Zr2Ti2Fe2As3 (Imm2)

This crystal was derived from Ti4Fe2As3 (Amm2; itself a constructed crystal) by replacing 50% of the Ti by Zr in an ordered pattern, then rearranging the Ti and Zr atoms into a pattern of space group Imm2.

The geometry is from r2SCAN (our DFT code, 500 eV cutoff) under symmetry constraints. Single-point runs followed with the hybrid HSE06 (our DFT code). Values from PBEsol (our DFT code) follow a separate relaxation.

Computing times, on virtual CPUs of a shared AMD EPYC server
Method | k-points | One run
r2SCAN (our DFT code) | 5×5×5 | 82 s on 6 CPUs
r2SCAN (GPAW) | 5×5×5 | not given
PBEsol (our DFT code) | 5×5×5 | 70 s on 6 CPUs
r2SCAN+rVV10 (our DFT code) | 5×5×5 | 2.4 min on 2 CPUs
HSE06 (our DFT code) | 5×5×5 | 3.7 min on 16 CPUs
PBEsol+DMFT (w2dynamics) | 6×6×6 | not given
One run is the wall time to compute the 18-atom cell from scratch, at fixed geometry with those k-points, plus any analysis of its bands, orbitals and charges, which differs between methods. DMFT's k-points and times are for primitive cells, which can have fewer atoms, and one run covers its bands and all the iterations of its loop.

r2SCAN tends to overstate a metal's moments. HSE06 tends to make a metal's bands too wide and its moments too large, so a GGA is often nearer to measurement. The density of states is a broadened average over interpolated bands, and can be 20% or more from the value at the Fermi level itself. Bulk Zr2Ti2Fe2As3 (Imm2 order) was computed with parallel spins. At its relaxed geometry under PBEsol, the lower of two antiparallel starts ends within 15 meV per magnetic atom, so the true order is left open. That test may not hold for r2SCAN, which finds much larger moments.

data_Zr2Ti2Fe2As3
_symmetry_space_group_name_H-M 'Imm2'
_symmetry_Int_Tables_number 44
_cell_length_a 7.177
_cell_length_b 11.801
_cell_length_c 6.783
_cell_angle_alpha 90
_cell_angle_beta 90
_cell_angle_gamma 90
loop_
_atom_site_label
_atom_site_fract_x
_atom_site_fract_y
_atom_site_fract_z
Zr1 0 0 0.9917
Zr2 0 0.5 0.4916
Ti1 0.2434 0 0.3431
Ti2 0 0.2034 0.392
Zr3 0 0.2955 0.8898
Fe1 0.2492 0.3702 0.2096
As1 0 0 0.601
As2 0 0.5 0.0992
As3 0.2508 0.168 0.0893

Property | Method and value
Formation energy (eV/atom) | r2SCAN gives −0.802, PBEsol gives −0.835
Spin moment per atom (μB) | r2SCAN gives 0.48, HSE06 gives 0.59, PBEsol gives 0.27
Volume per atom (Å³) | r2SCAN gives 15.96, PBEsol gives 15.16
Density of states within 0.4 eV of E_F (states/eV per atom) | r2SCAN gives 0.60, HSE06 gives 0.39, PBEsol gives 0.80

It has no band gap in r2SCAN, and the states at the Fermi level are mainly Ti d and Fe d. It has none in HSE06 either. Dynamical mean-field theory (PBEsol+DMFT in w2dynamics; U = 6.6 eV and J = 0.82 eV on Fe d; U = 3.7 eV and J = 0.57 eV on Ti d; a static U of 2 eV on As p) describes the paramagnet at 600 K. Such results depend on U and J, and some true Mott insulators stay metals. The paramagnet is a metal whose quasiparticles are damped, so its mass enhancement is rough. It has a mass enhancement of 3.2 and unscreened d moments of up to 1.4 μB.